Relaxed point defects in NaLi2Ge3SeS5 (P-1)

Each is one defect in a periodic cell, named by the atoms that it adds and removes. Nearby atoms may have rearranged, and its site needn't be the most stable one. Unless it was free, the lattice is the bulk crystal's, which may come from another functional.

Se in place of one Li atom (Ge18Li11Na6S30Se7, charge -3), relaxed in r2SCAN:
72
Lattice="-0.5751 -5.5707 -10.0083 -9.9842 -8.0156 0.0146 -10.2679 8.2792 0.0029" pbc="T T T"
Na -13.793 -5.317 -9.971
Na -7.43 -5.542 -9.882
Na -10.957 2.567 -9.948
Se -12.441 -9.999 -9.647
S -9.806 -8.476 -9.414
Se -15.018 -2.852 -9.09
Se -8.224 -2.772 -9.094
S -16.286 -7.293 -9.033
Ge -17.224 -3.51 -8.997
Ge -10.366 -3.699 -8.883
Ge -3.954 -3.669 -8.914
S -13.351 0.728 -8.942
Se -11.504 -11.708 -8.16
Ge -17.522 -5.7 -7.987
Ge -10.178 -5.987 -7.869
Ge -4.314 -5.904 -7.93
Li -9.103 -0.69 -7.89
Li -16.035 -0.617 -7.92
Li -11.673 -8.605 -7.674
S -12.448 -6.264 -7.658
S -11.698 -2.287 -7.583
S -9.554 1.727 -7.563
S -6.379 -6.465 -7.514
S -18.293 -2.235 -7.466
S -5.139 -2.593 -7.281
Li -14 -3.741 -6.802
Li -7.48 -3.527 -6.529
S -16.385 -5.139 -6.072
S -3.221 -5.582 -5.953
S -9.634 -4.841 -5.811
Ge -11.179 -3.257 -5.62
S -8.022 -1.173 -5.634
S -14.791 -1.054 -5.636
Ge -4.301 -3.642 -5.472
Ge -17.79 -3.389 -5.545
S -11.08 -9.219 -5.287
Na -11.974 -6.59 -4.965
Na -5.526 -6.744 -4.947
Na -8.68 1.443 -4.936
S -12.946 -3.952 -4.539
Ge -9.811 -1.669 -4.496
Ge -2.867 -2.001 -4.36
Ge -16.422 -1.757 -4.397
S -9.423 4.005 -4.289
S -6.035 -4.06 -4.218
S -4.369 -0.308 -3.925
S -11.018 0.153 -3.857
S -17.858 -0.036 -3.846
Li -13.401 -1.28 -3.566
Li -19.984 -1.761 -3.357
Li -6.724 -1.709 -3.283
S -9.123 -2.909 -2.749
S -15.706 -2.777 -2.479
S -2.347 -3.094 -2.397
S -7.798 0.831 -2.372
S -14.653 1.077 -2.435
Li -11.984 -4.576 -2.285
S -11.365 -6.99 -2.231
Li -5.06 -4.781 -1.999
Ge -3.401 0.307 -1.933
Ge -9.866 0.367 -1.881
Ge -16.688 0.528 -1.943
Li -8.51 3.205 -1.686
Se -12.55 -2.151 -1.314
S -7.552 -6.058 -0.953
Ge -10.239 -1.913 -1.036
Ge -3.599 -1.88 -0.928
Ge -16.94 -1.65 -0.94
S -4.76 1.73 -0.895
S -10.903 2.12 -0.937
Se -9.155 5.692 -0.908
Se -5.785 -2.572 -0.804

Se in place of one Li atom (Ge18Li11Na6S30Se7, charge +2, atomic moments summing to 0.7 μB), loosely relaxed in r2SCAN:
72
Lattice="-0.5751 -5.5707 -10.0083 -9.9842 -8.0156 0.0146 -10.2679 8.2792 0.0029" pbc="T T T"
Se -11.592 -11.04 -9.06
Se -8.317 -2.982 -9.068
Se -14.959 -2.786 -9.054
S -13.178 0.722 -9.06
S -9.657 -7.443 -9.027
Ge -3.847 -3.777 -9.047
Ge -10.542 -3.616 -9.03
Ge -17.165 -3.368 -9.026
S -16.652 -7.331 -8.807
Li -12.676 -8.671 -8.227
Ge -4.147 -5.97 -8.045
Ge -10.842 -5.792 -8.018
Li -8.949 -0.682 -8.017
Ge -17.637 -5.483 -7.943
Li -15.789 -0.657 -7.773
S -6.19 -6.496 -7.633
S -12.912 -6.289 -7.603
S -4.992 -2.508 -7.564
S -11.707 -2.371 -7.535
S -18.189 -2.037 -7.476
S -9.788 2.225 -7.549
Se -0.682 -3.599 -6.665
Li -14.173 -3.552 -6.605
Li -7.578 -3.599 -6.602
S -3.136 -5.445 -6.06
S -9.744 -5.237 -6.077
S -16.524 -5.067 -5.996
S -11.367 -9.523 -5.809
Ge -4.472 -3.634 -5.637
Ge -11.097 -3.447 -5.616
Ge -17.746 -3.215 -5.551
S -8.048 -1.18 -5.644
S -14.725 -1.14 -5.464
Na -5.464 -6.813 -4.975
Na -12.089 -6.629 -5.029
Na -8.896 1.482 -4.994
S -6.217 -4.131 -4.476
S -9.65 4.311 -4.522
S -12.835 -4.018 -4.436
Ge -3.056 -2.092 -4.42
Ge -9.738 -1.828 -4.441
Ge -16.414 -1.717 -4.235
S -4.258 -0.221 -4.003
S -11.124 -0.086 -3.912
S -17.875 -0.009 -3.793
Li -13.317 -1.648 -3.352
Li -6.716 -1.608 -3.397
Li -20.13 -1.433 -3.157
S -11.083 -7.188 -2.506
S -2.245 -3.049 -2.545
S -9.059 -2.918 -2.536
S -7.91 0.953 -2.468
S -14.702 1.087 -2.395
Li -11.748 -4.664 -2.272
S -15.804 -2.801 -2.324
Li -5.241 -4.822 -2.099
Ge -3.149 0.283 -2.037
Ge -9.965 0.425 -2
Ge -16.733 0.569 -1.885
Li -8.325 3.247 -1.545
S -4.275 2.003 -1.059
Se -5.691 -2.515 -1.017
Ge -3.497 -1.886 -1.014
Ge -10.242 -1.758 -0.974
S -11.075 2.132 -1.003
S -7.545 -5.949 -0.944
Se -12.422 -2.514 -0.898
Ge -17.069 -1.605 -0.849
Se -9.25 5.639 -0.832
Na -9.977 -8.034 -0.063
Na -13.405 0.208 -0.05
Na -6.799 -0.005 -0.02

Se in place of one Ge atom (Ge17Li12Na6S30Se7, charge +2), loosely relaxed in r2SCAN:
72
Lattice="-0.5751 -5.5707 -10.0083 -9.9842 -8.0156 0.0146 -10.2679 8.2792 0.0029" pbc="T T T"
Na -7.286 -5.316 -9.997
Na -14.111 -5.491 -9.936
Se -11.393 -10.928 -9.058
Ge -3.564 -3.652 -9.142
Se -15.05 -2.859 -9.106
S -13.179 0.511 -9.115
S -9.703 -7.382 -8.961
Ge -17.257 -3.488 -9.017
Ge -10.556 -3.496 -9.006
Se -8.359 -2.82 -9.03
S -16.549 -7.393 -8.926
Li -12.25 -8.535 -8.315
Ge -3.708 -5.917 -8.203
Ge -10.846 -5.673 -7.989
Ge -17.634 -5.644 -7.978
Li -9.099 -0.51 -7.986
Li -15.71 -0.752 -7.845
S -4.868 -2.591 -7.599
S -9.746 1.941 -7.59
S -12.894 -6.237 -7.544
S -5.879 -6.047 -7.536
S -11.774 -2.331 -7.474
S -18.402 -2.235 -7.499
Li -10.829 4.216 -6.731
Li -14.169 -3.675 -6.609
Li -7.881 -3.351 -6.527
Ge -4.987 -4.341 -6.204
S -2.939 -5.415 -6.128
S -16.529 -5.154 -6.041
S -9.743 -5.148 -6.039
Ge -17.855 -3.354 -5.57
S -14.74 -1.267 -5.566
S -11.413 -9.417 -5.513
Ge -11.146 -3.397 -5.549
S -8.07 -1.14 -5.541
Na -12.057 -6.633 -4.992
Na -8.91 1.475 -4.977
Na -15.432 1.28 -4.884
Se -3.176 -2.034 -4.542
S -6.083 -4.11 -4.409
S -12.838 -4.032 -4.353
Ge -16.465 -1.817 -4.354
Ge -9.791 -1.774 -4.369
S -9.643 4.148 -4.439
S -4.377 -0.163 -3.901
S -17.804 -0.016 -3.9
S -11.165 -0.028 -3.852
Li -13.424 -1.603 -3.278
Li -20.113 -1.539 -3.271
Li -6.865 -1.388 -3.23
S -2.399 -3.062 -2.608
S -11.075 -7.216 -2.481
S -9.073 -2.851 -2.472
S -15.855 -2.887 -2.426
S -14.619 0.947 -2.355
S -7.944 0.989 -2.405
Li -11.691 -4.678 -2.128
Ge -3.127 0.305 -2.009
Ge -16.698 0.483 -1.951
Li -8.603 3.442 -2.04
Ge -10.011 0.492 -1.943
Li -15.276 3.344 -1.77
S -7.512 -6.029 -1.012
Ge -3.561 -1.876 -1.019
S -4.227 2.019 -1.044
S -11.112 2.215 -0.972
Se -12.446 -2.465 -0.867
Ge -17.065 -1.679 -0.921
Ge -10.276 -1.694 -0.926
Se -9.286 5.704 -0.879
Se -5.755 -2.444 -0.824
Na -9.75 -7.867 -0.106

Se in place of one Ge atom (Ge17Li12Na6S30Se7, charge +4), relaxed in r2SCAN:
72
Lattice="-0.5751 -5.5707 -10.0083 -9.9842 -8.0156 0.0146 -10.2679 8.2792 0.0029" pbc="T T T"
Na -14.139 -5.433 -9.958
Na -10.296 -12.938 -9.736
Se -8.565 -2.474 -9.295
Se -15.143 -2.791 -9.171
S -16.248 -7.47 -9.082
Ge -17.263 -3.629 -9.085
Ge -10.725 -3.593 -9.051
S -13.382 0.953 -9.085
Se -11.926 -9.973 -9.021
S -9.497 -7.338 -8.985
Ge -3.947 -3.336 -8.75
Li -5.439 -8.526 -8.388
Ge -17.522 -5.839 -8.098
Ge -4.061 -5.678 -7.957
Ge -10.766 -5.788 -7.943
S -9.619 1.661 -7.768
S -18.69 -2.563 -7.653
S -12.867 -6.2 -7.599
S -6.186 -5.961 -7.593
S -11.756 -2.297 -7.519
Li -9.468 -0.762 -7.522
Li -13.065 -8.611 -7.21
S -5.069 -2.331 -7.085
Li -14.226 -3.445 -6.725
Li -7.248 -3.88 -6.239
Li -11.018 4.365 -6.206
S -16.485 -5.245 -6.14
S -2.949 -5.374 -6.005
S -9.734 -5.167 -6.035
S -14.865 -1.124 -5.79
S -11.339 -9.467 -5.688
Ge -17.872 -3.471 -5.742
Ge -11.13 -3.406 -5.604
S -7.995 -1.365 -5.582
Ge -4.303 -3.673 -5.301
Na -8.811 1.318 -5.07
Na -5.398 -6.856 -5.03
Na -12.686 -6.592 -4.809
Ge -16.508 -1.845 -4.586
S -12.864 -3.855 -4.386
Ge -9.712 -1.883 -4.384
S -9.505 4.021 -4.374
Ge -2.884 -2.06 -4.271
S -6.02 -4.293 -4.141
S -17.946 -0.175 -3.945
S -11.148 -0.156 -3.897
Li -9.877 -9.857 -3.76
Li -13.573 -1.348 -3.74
S -4.329 -0.535 -3.577
Li -6.553 -1.848 -3.374
S -15.805 -2.999 -2.67
S -11.002 -6.878 -2.612
Li -11.21 -4.432 -2.604
Li -7.93 3.332 -2.618
S -9.034 -2.979 -2.478
S -14.735 0.7 -2.425
S -8.016 0.894 -2.404
S -2.018 -2.784 -2.306
Ge -16.827 0.3 -2.029
Ge -10.084 0.44 -1.987
Li -5.048 -4.968 -1.807
Ge -3.614 -1.515 -1.339
S -7.549 -6.192 -1.077
Se -2.411 0.733 -1.056
Ge -16.872 -1.924 -0.978
S -11.332 2.01 -0.958
Se -5.69 -2.381 -0.885
Ge -10.096 -1.757 -0.898
S -4.227 2.135 -0.87
Se -12.196 -2.969 -0.722
Se -8.915 4.785 -0.695
Na -6.665 0.187 -0.101

Se in place of one Ge atom (Ge17Li12Na6S30Se7, charge -2), relaxed in r2SCAN:
72
Lattice="-0.5751 -5.5707 -10.0083 -9.9842 -8.0156 0.0146 -10.2679 8.2792 0.0029" pbc="T T T"
Se -11.482 -11.051 -9.335
S -16.407 -7.336 -9.056
Se -15.127 -2.777 -9.08
S -9.822 -7.487 -8.956
Ge -10.494 -3.64 -8.952
Ge -3.683 -3.61 -9.03
Ge -17.296 -3.501 -9.046
Se -8.307 -2.948 -9.018
S -13.34 0.83 -8.934
Li -12.673 -8.643 -8.191
Li -15.741 -0.3 -8.18
Ge -17.583 -5.678 -8.027
Ge -10.936 -5.796 -7.947
Ge -4.04 -5.709 -7.929
Li -9.065 -0.69 -7.919
S -13.063 -6.101 -7.644
S -9.633 1.753 -7.617
S -6.136 -6.106 -7.471
S -11.693 -2.389 -7.47
S -18.512 -2.323 -7.537
S -4.67 -2.305 -7.41
Li -10.593 -11.507 -6.844
Li -14.164 -3.632 -6.685
Li -6.98 -3.605 -6.595
S -11.173 -9.137 -6.341
S -2.77 -5.274 -6.085
S -16.492 -5.122 -6.078
S -9.883 -5.361 -5.984
Ge -17.866 -3.35 -5.597
S -14.782 -1.117 -5.628
Ge -11.139 -3.517 -5.538
Ge -3.885 -3.363 -5.505
S -8.007 -1.349 -5.541
Na -12.478 -6.864 -5.054
Na -5.189 -6.657 -4.963
Na -8.761 1.332 -5.008
Se -2.245 -1.904 -4.588
S -9.61 3.994 -4.48
S -12.911 -4.021 -4.404
Ge -9.724 -1.948 -4.358
Ge -16.499 -1.702 -4.448
S -5.634 -3.858 -4.321
S -11.101 -0.164 -3.898
S -17.842 0.067 -3.939
S -4.889 0.432 -3.762
Li -13.447 -1.671 -3.401
Li -6.382 -1.499 -3.389
Li -10.652 5.695 -2.965
S -11.346 -7.27 -2.543
S -15.842 -2.823 -2.548
S -9.14 -3.017 -2.429
S -7.966 0.895 -2.404
S -14.683 1.06 -2.405
Ge -3.469 0.293 -2.136
Ge -16.748 0.538 -2.005
Li -8.6 3.286 -2.012
Li -11.98 -4.898 -1.946
Li -4.64 -4.638 -1.947
Ge -10.003 0.364 -1.941
S -12.755 4.787 -1.913
S -7.662 -6.125 -0.973
Ge -3.627 -1.889 -0.988
Ge -17.024 -1.655 -0.998
Se -12.558 -2.426 -0.896
Ge -10.342 -1.806 -0.936
S -11.083 2.074 -0.919
S -4.368 2.061 -0.859
Se -5.866 -2.485 -0.792
Se -9.199 5.569 -0.843
Na -0.137 -0.141 -0.11
Na -13.499 0.252 -0.06
Na -6.617 0.172 -0.03

Se in place of one Ge atom (Ge17Li12Na6S30Se7, charge -4), loosely relaxed in r2SCAN:
72
Lattice="-0.5751 -5.5707 -10.0083 -9.9842 -8.0156 0.0146 -10.2679 8.2792 0.0029" pbc="T T T"
Na -14.052 -5.489 -9.899
Se -11.629 -11.092 -9.139
S -16.496 -7.441 -9.104
S -9.621 -7.385 -9.115
Ge -3.875 -3.698 -9.029
Ge -10.554 -3.644 -8.972
Se -8.373 -2.955 -9.045
Ge -17.134 -3.536 -8.938
Se -14.933 -2.89 -8.948
S -13.308 0.787 -8.908
Li -16.067 -0.537 -8.065
Ge -10.822 -5.842 -7.972
Li -8.816 -0.578 -8.022
Li -12.647 -8.978 -7.858
Ge -4.177 -5.827 -7.946
Ge -17.446 -5.684 -7.887
S -8.147 -10.348 -7.833
S -9.582 1.796 -7.669
S -12.854 -6.472 -7.615
S -5.048 -2.445 -7.569
S -6.262 -6.26 -7.489
S -11.75 -2.417 -7.49
Li -0.935 -4.116 -6.693
Li -7.179 -3.728 -6.613
Li -14.541 -3.677 -6.458
S -16.253 -5.472 -6.097
S -3.003 -5.369 -6.079
S -9.811 -5.297 -5.995
S -14.925 -1.153 -5.668
Ge -11.16 -3.507 -5.577
Ge -18.729 -2.255 -5.576
S -8.016 -1.317 -5.624
S -9.69 -8.739 -5.522
Ge -4.06 -3.276 -5.548
Se -2.112 -1.914 -5.506
Na -8.573 1.461 -5.084
Na -12.568 -6.96 -4.97
Na -15.406 1.611 -4.925
S -9.707 4.043 -4.667
Ge -9.739 -1.88 -4.452
Ge -16.695 -1.512 -4.465
S -12.915 -4.059 -4.435
S -5.785 -3.952 -4.333
S -11.101 -0.083 -3.985
S -7.375 -7.814 -3.799
S -4.864 0.082 -3.76
Li -13.562 -1.551 -3.388
Li -6.424 -1.759 -3.307
Li -0.789 -1.808 -3.325
S -15.952 -2.742 -2.67
S -11.398 -7.334 -2.491
S -9.002 -2.88 -2.533
S -8.032 1.105 -2.428
Li -8.656 3.571 -2.396
S -14.391 1.003 -2.348
Li -4.546 -4.609 -2.094
Ge -3.519 0.168 -2.079
S -12.681 4.919 -2.106
Ge -10.04 0.457 -2.014
Li -12.09 -4.972 -1.917
Ge -16.494 0.636 -1.919
Se -9.253 5.741 -1.107
Se -12.443 -2.471 -0.994
Ge -10.262 -1.741 -1.029
Ge -17.044 -1.568 -1.037
S -4.423 2.015 -0.953
S -7.37 -6.012 -0.918
Ge -3.58 -1.976 -0.929
S -11.203 2.033 -0.893
Se -5.804 -2.613 -0.731
Na -0.123 -0.114 -0.056
Na -6.737 0.083 -0.066

Se in place of one Ge atom (Ge17Li12Na6S30Se7, charge +1, atomic moments summing to 0.7 μB), relaxed in r2SCAN:
72
Lattice="-0.5751 -5.5707 -10.0083 -9.9842 -8.0156 0.0146 -10.2679 8.2792 0.0029" pbc="T T T"
Na -14.125 -5.522 -9.971
S -13.2 0.532 -9.169
Se -11.308 -10.928 -9.099
Ge -3.487 -3.631 -9.148
Se -15.045 -2.897 -9.144
S -16.511 -7.379 -8.972
Ge -17.263 -3.496 -9.043
S -9.723 -7.4 -8.901
Ge -10.546 -3.515 -8.928
Se -8.349 -2.85 -8.921
Li -12.271 -8.627 -8.177
Ge -3.67 -5.893 -8.227
Ge -17.625 -5.652 -8.003
Li -15.566 -0.683 -8.018
Li -9.064 -0.524 -7.962
Ge -10.869 -5.696 -7.937
S -12.932 -6.241 -7.554
S -5.834 -5.962 -7.56
S -4.736 -2.541 -7.576
S -9.725 1.912 -7.606
S -18.397 -2.255 -7.515
S -11.791 -2.356 -7.416
Li -10.875 4.352 -6.694
Li -14.153 -3.703 -6.649
Li -7.87 -3.455 -6.39
Ge -4.874 -4.29 -6.186
S -2.876 -5.444 -6.15
S -16.515 -5.17 -6.065
S -9.803 -5.198 -5.962
Ge -17.84 -3.372 -5.591
S -14.743 -1.252 -5.63
S -11.345 -9.51 -5.522
Ge -11.176 -3.424 -5.481
S -8.099 -1.174 -5.501
Na -12.249 -6.763 -4.989
Na -15.439 1.295 -4.956
Na -8.908 1.45 -4.975
Se -3.101 -2.251 -4.551
S -6.072 -4.138 -4.442
Ge -16.453 -1.806 -4.402
S -9.614 4.12 -4.445
S -12.9 -4.042 -4.336
Ge -9.805 -1.797 -4.306
S -17.796 -0.008 -3.929
S -4.654 0.195 -3.857
S -11.176 -0.043 -3.794
Li -13.446 -1.625 -3.268
Li -20.158 -1.481 -3.316
Li -6.763 -1.204 -3.233
S -2.451 -3.181 -2.585
S -11.184 -7.234 -2.495
S -15.804 -2.854 -2.472
S -9.047 -2.836 -2.418
S -14.604 0.962 -2.412
S -7.983 1.025 -2.369
Li -11.818 -4.751 -2.099
Ge -3.303 0.37 -2.127
Li -8.702 3.439 -2.093
Ge -16.68 0.502 -1.988
Ge -10.028 0.48 -1.877
Li -15.083 3.418 -1.828
Ge -3.596 -1.821 -1.093
S -7.527 -6.051 -1.03
Ge -17.032 -1.668 -0.965
S -4.218 2.098 -0.965
Ge -10.277 -1.718 -0.874
S -11.106 2.216 -0.895
Se -9.247 5.693 -0.914
Se -12.446 -2.487 -0.84
Se -5.773 -2.453 -0.791
Na -9.788 -7.896 -0.15
Na -6.61 0.324 -0.021

Se in place of one Ge atom (Ge17Li12Na6S30Se7, charge -1, atomic moments summing to 0.7 μB), relaxed in r2SCAN:
72
Lattice="-0.5751 -5.5707 -10.0083 -9.9842 -8.0156 0.0146 -10.2679 8.2792 0.0029" pbc="T T T"
Se -11.522 -11.063 -9.373
Ge -3.721 -3.657 -9.099
S -9.762 -7.478 -8.986
S -16.443 -7.303 -8.978
Ge -10.486 -3.634 -8.976
Ge -17.289 -3.457 -9.002
Se -8.299 -2.947 -9.027
Se -15.1 -2.798 -9.028
S -13.306 0.783 -8.867
Li -12.676 -8.67 -8.307
Li -15.73 -0.362 -8.079
Ge -10.899 -5.798 -7.973
Ge -4.065 -5.741 -7.951
Ge -17.605 -5.62 -7.977
Li -9.101 -0.635 -7.957
S -13.004 -6.192 -7.627
S -9.688 1.871 -7.597
S -6.145 -6.143 -7.469
S -11.701 -2.399 -7.492
S -18.535 -2.284 -7.506
S -4.772 -2.325 -7.541
Li -0.591 -3.84 -6.933
Li -14.214 -3.58 -6.617
Li -7.17 -3.642 -6.614
S -11.239 -9.277 -6.361
S -2.825 -5.194 -6.099
S -9.839 -5.328 -6.008
S -16.545 -5.084 -6.008
Ge -11.12 -3.494 -5.559
Ge -4.07 -3.351 -5.61
S -8.018 -1.283 -5.601
S -14.801 -1.12 -5.595
Ge -17.917 -3.297 -5.548
Na -12.363 -6.732 -5.025
Na -8.827 1.4 -4.998
Na -5.215 -6.662 -4.936
Se -2.438 -1.814 -4.68
S -12.875 -4.011 -4.394
S -5.751 -3.884 -4.365
Ge -9.712 -1.898 -4.401
Ge -16.517 -1.681 -4.395
S -9.684 4.094 -4.433
S -11.087 -0.124 -3.906
S -17.844 0.099 -3.887
S -4.677 0.058 -3.839
Li -13.438 -1.622 -3.388
Li -6.494 -1.61 -3.307
Li -10.625 5.902 -2.915
S -11.267 -7.374 -2.566
S -9.06 -2.963 -2.482
S -15.844 -2.791 -2.496
S -7.914 0.933 -2.429
S -14.661 1.067 -2.38
Ge -3.368 0.193 -2.065
Li -11.894 -4.895 -1.989
Ge -9.953 0.386 -1.968
Ge -16.73 0.57 -1.963
Li -8.619 3.316 -1.965
S -12.701 4.803 -1.973
Li -4.598 -4.665 -1.941
Ge -10.28 -1.786 -0.967
S -4.36 1.992 -0.98
S -11.044 2.089 -0.953
S -7.632 -6.075 -0.94
Se -12.497 -2.42 -0.938
Ge -3.573 -1.959 -0.911
Ge -17.023 -1.618 -0.943
Se -5.815 -2.531 -0.756
Se -9.194 5.593 -0.791
Na -0.042 -0.092 -0.128
Na -6.659 0.119 -0.012
Na -13.499 0.219 -0.02

Se in place of one Ge atom (Ge17Li12Na6S30Se7, charge -3, atomic moments summing to 0.6 μB), loosely relaxed in r2SCAN:
72
Lattice="-0.5751 -5.5707 -10.0083 -9.9842 -8.0156 0.0146 -10.2679 8.2792 0.0029" pbc="T T T"
Na -14.046 -5.476 -9.929
S -16.512 -7.445 -9.126
S -9.626 -7.371 -9.087
Ge -3.815 -3.702 -9.014
Ge -10.543 -3.628 -8.979
Ge -17.174 -3.547 -8.972
Se -8.354 -2.953 -9.038
Se -14.986 -2.866 -9.019
Se -11.575 -11.084 -8.938
S -13.295 0.79 -8.863
Li -16.085 -0.528 -8.074
Ge -10.84 -5.816 -7.973
Li -8.815 -0.621 -7.992
S -8.225 -10.397 -7.851
Li -12.701 -8.894 -7.87
Ge -4.174 -5.822 -7.939
Ge -17.44 -5.69 -7.907
S -9.582 1.755 -7.706
S -12.885 -6.407 -7.601
S -5.01 -2.443 -7.554
S -6.258 -6.229 -7.468
S -11.748 -2.395 -7.503
Li -10.971 3.675 -6.867
Li -7.192 -3.724 -6.629
Li -14.556 -3.65 -6.519
S -16.29 -5.428 -6.098
S -2.973 -5.334 -6.065
S -9.843 -5.29 -5.981
S -15.005 -1.182 -5.706
Ge -11.147 -3.46 -5.585
Ge -4.037 -3.307 -5.595
Ge -18.789 -2.364 -5.601
S -7.973 -1.319 -5.602
S -9.838 -8.879 -5.529
Se -2.303 -1.675 -5.303
Na -8.586 1.433 -5.082
Na -12.548 -6.709 -4.938
Na -15.429 1.606 -4.922
S -9.826 3.983 -4.67
Ge -16.764 -1.556 -4.497
S -12.921 -3.957 -4.426
Ge -9.709 -1.87 -4.437
S -5.704 -3.917 -4.314
S -11.069 -0.076 -3.977
S -7.442 -7.856 -3.845
S -4.757 0.063 -3.782
Li -13.584 -1.594 -3.391
Li -6.416 -1.717 -3.319
Li -0.736 -1.838 -3.227
S -16.032 -2.793 -2.699
S -11.339 -7.252 -2.48
S -9.004 -2.901 -2.524
S -14.46 0.964 -2.369
S -7.989 1.091 -2.427
Li -8.59 3.578 -2.427
Li -12.136 -4.873 -2.055
Ge -3.436 0.178 -2.057
Ge -10.004 0.448 -2.008
Li -14.74 3.624 -1.99
S -12.632 4.894 -2.03
Ge -16.565 0.602 -1.948
Ge -17.093 -1.599 -1.053
Se -9.305 5.716 -1.1
Ge -10.249 -1.748 -1.015
S -7.448 -6.048 -0.939
Se -12.43 -2.487 -0.938
Ge -3.535 -1.968 -0.903
S -11.177 2.031 -0.908
S -4.358 2.025 -0.948
Se -5.774 -2.567 -0.74
Na -9.957 -7.99 -0.133
Na -6.726 0.094 -0.046

Se in place of one S atom (Ge18Li12Na6S29Se7, charge -2), relaxed in r2SCAN:
72
Lattice="-0.5751 -5.5707 -10.0083 -9.9842 -8.0156 0.0146 -10.2679 8.2792 0.0029" pbc="T T T"
Na -7.306 -5.473 -9.969
Na -14.294 -5.4 -9.922
Ge -17.73 -2.747 -9.257
Se -15.259 -2.778 -9.176
Se -11.578 -10.978 -9.11
S -9.705 -7.462 -8.996
S -16.592 -7.069 -8.974
Ge -3.777 -3.664 -9.018
Ge -10.553 -3.578 -8.996
Se -8.367 -2.871 -9.033
S -13.264 0.717 -8.992
Ge -17.78 -5.136 -8.202
Li -8.86 -0.233 -8.232
Li -12.145 -8.699 -8.01
Ge -10.847 -5.766 -7.994
Ge -4.087 -5.844 -8
Li -15.634 -0.618 -7.856
S -6.14 -6.397 -7.584
S -12.893 -6.325 -7.57
S -9.772 2.054 -7.561
S -11.85 -2.468 -7.498
S -4.986 -2.475 -7.505
S -18.583 -2.189 -6.922
Li -14.383 -3.552 -6.791
Li -10.715 4.348 -6.701
Li -7.433 -3.682 -6.586
S -16.51 -5.13 -6.241
S -2.979 -5.325 -6.07
S -9.749 -5.229 -6.051
Ge -4.364 -3.562 -5.57
Ge -11.168 -3.48 -5.562
S -14.625 -1.288 -5.574
S -8.009 -1.315 -5.596
Se -11.114 -9.471 -5.529
Ge -17.801 -3.501 -5.355
Na -8.666 1.345 -5.095
Na -12.074 -6.719 -4.962
Na -15.519 1.41 -5.027
S -6.084 -4.194 -4.428
Ge -9.748 -1.866 -4.426
S -12.838 -4.1 -4.345
Ge -16.305 -1.969 -4.346
Ge -3.002 -1.979 -4.345
S -17.737 -0.248 -4.094
S -9.451 3.826 -4.095
S -4.393 -0.201 -3.896
S -11.045 -0.051 -3.921
Li -6.695 -1.774 -3.353
Li -19.949 -1.829 -3.347
Li -13.451 -1.391 -3.246
S -9.112 -2.931 -2.494
S -14.564 0.916 -2.513
S -11.23 -7.128 -2.382
S -2.387 -3.063 -2.426
S -7.842 0.867 -2.404
S -15.675 -2.828 -2.315
Ge -16.71 0.539 -2.207
Li -11.837 -4.703 -2.019
Ge -3.279 0.318 -1.955
Ge -9.92 0.443 -1.985
Li -5.161 -4.994 -1.868
Li -8.452 3.339 -1.851
S -7.586 -5.986 -1.759
Ge -10.285 -1.722 -0.962
Ge -16.984 -1.522 -0.987
S -11.049 2.144 -0.991
Se -5.804 -2.495 -0.944
Se -12.477 -2.371 -0.911
Ge -3.606 -1.865 -0.94
S -4.415 2.013 -0.943
Se -9.183 5.728 -0.88
Na -9.928 -7.965 -0.061

Se in place of one S atom (Ge18Li12Na6S29Se7, charge -4), relaxed in r2SCAN:
72
Lattice="-0.5751 -5.5707 -10.0083 -9.9842 -8.0156 0.0146 -10.2679 8.2792 0.0029" pbc="T T T"
Na -13.772 -5.382 -9.984
Na -7.257 -5.399 -9.908
S -9.639 -8.506 -9.443
Se -11.695 -11.136 -9.101
Se -8.268 -2.734 -9.092
S -13.282 0.827 -9.084
S -16.486 -7.31 -8.956
Ge -3.916 -3.699 -8.99
Ge -17.328 -3.452 -8.994
Se -15.115 -2.827 -9.028
Ge -10.378 -3.76 -8.851
Li -5.485 -8.652 -8.334
Li -11.701 -8.778 -8.045
Ge -4.167 -5.845 -7.958
Ge -17.643 -5.619 -7.981
Li -9.134 -0.589 -7.976
Ge -10.078 -6.074 -7.937
S -12.324 -6.445 -7.844
S -11.742 -2.332 -7.579
S -9.727 1.904 -7.569
S -6.213 -6.439 -7.519
S -4.992 -2.469 -7.429
S -18.552 -2.336 -7.438
Li -0.731 -3.935 -6.725
Li -14.193 -3.25 -6.615
Li -7.434 -3.448 -6.522
S -2.981 -5.403 -6.064
S -16.492 -5.114 -6.066
S -9.641 -4.883 -5.86
S -8.113 -1.12 -5.7
Se -10.896 -9.501 -5.6
Ge -11.2 -3.32 -5.63
S -14.797 -1.049 -5.554
Ge -17.862 -3.37 -5.514
Ge -4.16 -3.433 -5.492
Na -12.206 -6.67 -5.174
Na -5.336 -6.663 -4.943
Na -8.735 1.404 -4.889
S -12.99 -4.007 -4.583
Ge -9.848 -1.714 -4.504
S -5.974 -3.996 -4.381
Ge -16.496 -1.699 -4.369
S -9.499 3.929 -4.284
Ge -2.816 -1.793 -4.208
S -17.853 0.067 -3.851
S -4.934 0.664 -3.944
S -11.103 0.045 -3.791
Li -13.342 -1.647 -3.463
Li -6.672 -1.26 -3.404
Li -10.208 6.084 -3.315
S -9.037 -2.906 -2.797
S -11.365 -7.059 -2.561
S -15.812 -2.756 -2.457
Ge -3.47 0.294 -2.371
S -7.915 0.802 -2.307
S -14.672 1.153 -2.35
S -12.596 4.95 -2.334
Li -4.766 -4.56 -2.236
Li -12.346 -4.844 -2.107
Ge -16.72 0.605 -1.931
Ge -9.958 0.23 -1.792
Li -8.642 3.137 -1.591
Se -12.53 -2.486 -1.142
Ge -3.54 -1.839 -1.133
Ge -10.236 -2.113 -1.035
S -7.665 -6.046 -0.935
Se -5.743 -2.5 -0.911
Ge -17.024 -1.584 -0.933
S -4.473 1.935 -0.904
S -10.983 2.02 -0.882
Se -9.234 5.732 -0.907
Na -0.178 -0.011 -0.14
